Relaxed surfaces of ScV2Al4 (I4/mmm)

Miller indices refer to the conventional cell with roughly a = 6.5 Å, c = 5.1 Å. A slab's termination, or an adsorbate's site, needn't be the most stable one. Unless it was free, the lattice is the bulk crystal's, which may come from another functional.

A (110) slab (12 Al, 3 Sc and 6 V atoms), relaxed in PBEsol with the first 7 atoms held:
21
Lattice="5.1009 0 0 2.5505 4.6367 0 0 0 26.9664" pbc="T T F"
Al 2.55 0 12.087
V 1.275 2.318 12.561
V 3.826 2.318 12.561
Al 0 0 13.036
Sc 2.55 0 14.88
Al 5.101 1.844 14.88
Al 2.55 2.793 14.88
Al 0 0 7.267
V 1.275 2.318 8.027
V 3.826 2.318 8.027
Al 2.55 0 8.156
Sc 0 0 10.163
Al 2.55 1.81 10.244
Al 5.101 2.827 10.244
Al 0 0 16.682
V 1.275 2.318 17.22
V 3.826 2.318 17.22
Al 2.55 0 17.664
Sc 0 0 19.409
Al 2.55 1.72 19.584
Al 5.101 2.917 19.584

A (101) slab (16 Al, 4 Sc and 8 V atoms), relaxed in PBEsol:
28
Lattice="5.2918 0 0 1.2292 5.1471 0 0 0 29.4039" pbc="T T F"
Al 2.569 0.282 7.424
Al 0.871 2.434 7.424
V 3.542 2.796 7.94
Sc 6.392 5.045 8.676
V 2.6 2.052 9.651
Al 5.243 2.478 9.922
Al 3.628 4.524 9.922
Al 4.056 0.666 11.499
Al 1.59 3.791 11.499
V 1.403 1.108 11.678
Sc 4.072 3.214 12.685
V 0.191 0.151 13.699
Al 2.83 0.583 13.907
Al 1.225 2.617 13.907
Al 4.442 1.856 15.497
Al 2.837 3.889 15.497
V 5.476 4.322 15.704
Sc 1.595 1.259 16.719
V 4.263 3.365 17.726
Al 4.077 0.682 17.905
Al 1.611 3.807 17.905
Al 5.716 1.995 19.482
Al 3.268 5.096 19.482
V 3.067 2.421 19.753
Sc 5.796 4.574 20.728
V 2.124 1.677 21.464
Al 4.796 2.039 21.98
Al 3.098 4.191 21.98

A (001) slab (40 Al, 10 Sc and 20 V atoms), relaxed in PBEsol:
70
Lattice="9.2733 0 0 0 9.2733 0 0 0 27.6524" pbc="T T F"
V 2.318 2.318 8.068
V 2.318 6.955 8.068
Al 4.854 1.927 8.628
Al 9.056 2.71 8.628
Al 9.056 6.563 8.628
Al 4.854 7.347 8.628
Sc 0.269 0 8.83
Al 3.081 0 8.769
Al 1.556 4.637 8.769
Sc 4.368 4.637 8.83
Al 6.644 0 8.874
Al 7.266 4.637 8.874
V 2.318 2.318 9.972
V 2.318 6.955 9.972
V 6.955 2.318 10.051
V 6.955 6.955 10.051
Al 1.859 0 11.329
Sc 4.706 0 11.274
Al 7.467 0 11.339
Al 9.257 1.852 11.277
Al 4.653 2.784 11.277
Al 2.777 4.637 11.329
Al 6.443 4.637 11.339
Sc 9.204 4.637 11.274
Al 4.653 6.489 11.277
Al 9.257 7.421 11.277
V 2.318 2.318 12.561
V 6.955 2.318 12.555
V 2.318 6.955 12.561
V 6.955 6.955 12.555
Sc 0.019 0 13.826
Al 2.817 0 13.826
Al 6.481 0 13.826
Al 4.637 1.852 13.826
Al 0 2.784 13.826
Al 1.819 4.637 13.826
Sc 4.617 4.637 13.826
Al 7.429 4.637 13.826
Al 0 6.489 13.826
Al 4.637 7.421 13.826
V 2.318 2.318 15.091
V 6.955 2.318 15.098
V 2.318 6.955 15.091
V 6.955 6.955 15.098
Al 1.859 0 16.323
Al 7.467 0 16.313
Al 2.777 4.637 16.323
Al 6.443 4.637 16.313
Sc 4.706 0 16.378
Al 9.257 1.852 16.376
Al 4.653 2.784 16.376
Sc 9.204 4.637 16.378
Al 4.653 6.489 16.376
Al 9.257 7.421 16.376
V 6.955 2.318 17.601
V 6.955 6.955 17.601
V 2.318 2.318 17.68
V 2.318 6.955 17.68
Sc 0.269 0 18.823
Al 6.644 0 18.778
Sc 4.368 4.637 18.823
Al 7.266 4.637 18.778
Al 3.081 0 18.884
Al 1.556 4.637 18.884
Al 4.854 1.927 19.024
Al 9.056 2.71 19.024
Al 9.056 6.563 19.024
Al 4.854 7.347 19.024
V 2.318 2.318 19.585
V 2.318 6.955 19.585

A (112) slab (20 Al, 5 Sc and 10 V atoms), relaxed in PBEsol:
35
Lattice="5.2918 0 0 0 9.2733 0 0 0 25.6159" pbc="T T F"
Al 4.625 0 7.585
Al 1.079 1.857 8.291
Al 1.079 7.416 8.291
V 3.778 2.317 8.534
Sc 1.138 4.637 8.468
V 3.778 6.956 8.534
Al 2.68 0 9.253
Al 3.668 4.637 9.661
Sc 5.218 0 10.531
V 2.639 2.312 10.549
V 2.639 6.961 10.549
Al 5.279 2.8 10.598
Al 5.279 6.474 10.598
Al 1.613 4.637 11.47
Al 2.42 0 11.928
Al 4.063 1.823 12.808
V 1.417 2.322 12.808
Sc 4.063 4.637 12.808
V 1.417 6.951 12.808
Al 4.063 7.45 12.808
Al 0.413 0 13.688
Al 1.22 4.637 14.146
Al 2.846 2.8 15.017
Al 2.846 6.474 15.017
Sc 2.907 0 15.085
V 0.194 2.312 15.067
V 0.194 6.961 15.067
Al 4.457 4.637 15.955
Al 0.153 0 16.363
V 4.348 2.317 17.082
Sc 1.696 4.637 17.148
V 4.348 6.956 17.082
Al 1.754 1.857 17.325
Al 1.754 7.416 17.325
Al 3.5 0 18.031

A (321) slab (48 Al, 12 Sc and 24 V atoms), relaxed in PBEsol:
84
Lattice="10.5837 0 0 -0.8543 12.0974 0 0 0 25.1782" pbc="T T F"
Sc 9.54 12.052 7.701
Al 2.383 1.295 7.982
Al 5.953 9.505 8.041
Al 7.665 1.202 8.094
V 4.184 7.515 8.133
V 9.455 7.503 8.145
Al 0.57 9.529 8.09
Al 1.55 7.005 8.169
Al 6.866 6.973 8.169
Al 0.2 2.814 8.571
Al 5.549 2.884 8.578
V 3.311 9.009 8.719
V 8.588 9.012 8.798
Sc 8.046 4.14 9.181
Sc 2.76 4.15 9.177
Al -0.004 5.42 9.639
Al 4.558 11.225 9.639
V 7.247 11.195 9.57
V 1.797 11.265 9.567
Al 5.309 5.424 9.657
Al 4.021 1.412 9.974
Al 9.344 1.338 10.103
Al -0.767 10.983 10.152
Al 8.447 6.938 10.446
Al 3.128 6.97 10.415
V 1.419 1.16 10.475
V 6.709 1.231 10.549
Sc 5.642 8.265 10.75
Sc 0.395 8.273 10.819
V 5.461 3.246 11.279
V 0.167 3.265 11.265
Al 2.928 9.567 11.344
Al 8.109 9.47 11.427
Al 2.798 3.058 11.762
Al 8.107 3.076 11.755
Al 6.864 5.441 11.794
Al 1.571 5.454 11.758
Al 5.999 11.095 11.961
V 4.233 5.304 12.148
Al 0.87 11.139 12.094
V 9.541 5.268 12.192
Sc 4.153 0.341 12.505
Sc 9.264 0.233 12.673
V 3.022 7.403 12.987
V 8.33 7.368 13.03
Al 1.109 1.532 13.084
Al 6.564 1.577 13.217
Al 0.408 7.217 13.42
Al 5.699 7.23 13.384
Al 4.456 9.596 13.423
Al 9.765 9.613 13.416
Al 9.634 3.104 13.834
Al 4.453 3.201 13.751
V 1.812 9.406 13.913
V 7.102 9.425 13.899
Sc 1.584 4.399 14.359
Sc 6.921 4.406 14.429
V 5.854 11.44 14.63
Al 4.116 5.733 14.732
V 0.56 11.511 14.703
Al 9.435 5.701 14.764
Al 2.746 1.688 15.026
Al 3.219 11.333 15.075
Al 8.541 11.259 15.204
Al 8.005 1.446 15.54
Al 7.254 7.247 15.521
Al 1.983 7.251 15.539
V 0.183 1.406 15.611
V 5.316 1.476 15.608
Sc 4.517 8.531 15.997
Sc 9.803 8.521 16.001
V 3.975 3.659 16.38
V 9.252 3.662 16.459
Al 7.014 9.787 16.6
Al 1.779 9.857 16.608
V 3.107 5.169 17.033
V 8.379 5.157 17.045
Al 0.43 5.666 17.009
Al 5.697 5.698 17.009
Al 1.409 3.142 17.088
Al 6.61 3.166 17.138
Al 4.898 11.469 17.084
Al -0.404 11.376 17.196
Sc 3.022 0.619 17.478

A (301) slab (24 Al, 6 Sc and 12 V atoms), relaxed in PBEsol:
42
Lattice="6.5572 0 0 3.2786 8.3243 0 0 0 25.9499" pbc="T T F"
V 6.557 7.67 7.628
Al 1.345 2.911 7.663
Al 5.212 2.911 7.663
Sc 6.557 0.184 7.947
Al 4.585 5.722 7.993
Al 8.529 5.722 7.993
V 3.279 1.003 8.419
V 3.279 3.652 9.34
Al 5.205 7.536 9.85
Al 7.909 7.536 9.85
Sc 6.557 4.705 9.895
Al 1.295 1.882 10.116
Al 5.262 1.882 10.116
V 3.279 5.837 10.47
V 3.279 8.254 11.467
Al 1.977 3.911 11.751
Al 4.581 3.911 11.751
Sc 3.279 1.05 11.956
Al 5.252 6.508 12.183
Al 7.863 6.508 12.183
V 6.557 2.237 12.47
V 6.557 4.557 13.48
Al 1.305 0.287 13.767
Al 5.252 0.287 13.767
Sc 3.279 5.745 13.994
Al 1.977 2.884 14.199
Al 4.581 2.884 14.199
V 6.557 6.865 14.483
V 3.279 0.957 15.48
Al 5.262 4.913 15.834
Al 7.853 4.913 15.834
Sc 6.557 2.089 16.055
Al 4.631 7.582 16.1
Al 8.484 7.582 16.1
V 3.279 3.143 16.609
V 3.279 5.791 17.531
Al 1.972 1.073 17.957
Al 4.585 1.073 17.957
Sc 6.557 6.61 18.002
Al 5.212 3.884 18.287
Al 7.902 3.884 18.287
V 3.279 7.449 18.322

A (103) slab (56 Al, 14 Sc and 28 V atoms), relaxed in PBEsol:
98
Lattice="10.677 0 0 4.0271 12.4809 0 0 0 26.4212" pbc="T T F"
Sc 4.261 12.401 7.775
Al 9.647 2.447 8.023
Al 12.424 11.106 8.021
Al 10.612 5.04 8.07
Al 11.685 8.447 8.07
V 5.586 5.107 8.411
V 7.534 11.336 8.433
Al 7.137 3.095 8.474
Al 8.056 5.762 8.48
Al 9.19 9.35 8.495
Al 10.005 12.041 8.487
V 1.336 2.954 8.824
V 3.371 9.309 8.817
Sc 6.668 8.173 9.143
Sc 4.619 1.967 9.152
V 8.008 0.863 9.475
Al 3.354 4.415 9.58
Al 4.181 6.957 9.581
V 9.991 7.112 9.553
Al 2.188 0.691 9.703
Al 5.396 10.624 9.697
Al 10.489 1.429 10.317
V 5.927 4.978 10.279
V 7.957 11.212 10.293
Al 13.716 11.434 10.313
Al 11.723 5.169 10.38
Al 12.53 7.671 10.37
Sc 9.291 3.898 10.697
Sc 11.301 10.127 10.698
Al 6.097 0.138 11.185
Al 6.876 2.568 11.182
V 1.927 2.821 11.207
Al 8.101 6.376 11.204
Al 8.89 8.809 11.208
V 3.934 9.068 11.205
Al 3.661 0.932 11.95
Al 4.423 3.362 11.918
Al 5.644 7.171 11.908
Al 6.445 9.588 11.939
V 8.591 0.674 11.968
V 10.617 6.908 11.992
Sc 3.205 5.854 12.367
Sc 5.237 12.092 12.405
V 6.558 4.778 12.683
V 8.58 11.007 12.699
Al 10.693 2.068 12.926
Al 12.706 8.321 12.949
Al 13.505 10.796 12.922
Al 11.489 4.54 12.955
Al 8.275 2.863 13.466
Al 9.071 5.335 13.495
Al 10.286 9.088 13.499
Al 11.085 11.563 13.472
V 2.528 2.625 13.739
V 4.534 8.877 13.722
Sc 7.877 7.792 14.017
Sc 5.882 1.549 14.054
V 9.147 0.495 14.429
Al 3.442 0.232 14.513
Al 4.664 4.042 14.503
Al 5.426 6.472 14.471
V 11.173 6.729 14.453
Al 6.669 10.296 14.482
Al 0.986 1.027 15.217
V 7.16 4.582 15.214
Al 2.211 4.835 15.239
Al 2.99 7.265 15.236
V 9.18 10.816 15.216
Al 4.224 11.075 15.214
Sc 10.473 3.505 15.724
Sc 12.49 9.757 15.723
Al 8.041 2.235 16.041
V 3.16 2.425 16.142
Al 9.275 5.974 16.104
Al 10.075 8.45 16.108
V 5.157 8.672 16.128
Al 11.261 12.213 16.051
Al 6.898 6.712 16.718
Al 7.718 9.26 16.724
Al 4.906 0.446 16.84
Al 5.733 2.988 16.841
V 9.773 0.291 16.869
V 11.756 6.54 16.947
Sc 4.468 5.436 17.269
Sc 6.446 11.711 17.278
V 7.751 4.449 17.598
V 9.743 10.575 17.605
Al 1.031 1.641 17.941
Al 1.95 4.308 17.947
Al 3.109 7.843 17.934
Al 3.924 10.534 17.926
V 3.501 2.297 18.01
V 5.58 8.548 17.988
Al 9.152 2.363 18.351
Al 10.117 4.956 18.398
Al 11.367 8.778 18.4
Al 12.106 11.437 18.352
Sc 8.853 7.483 18.647
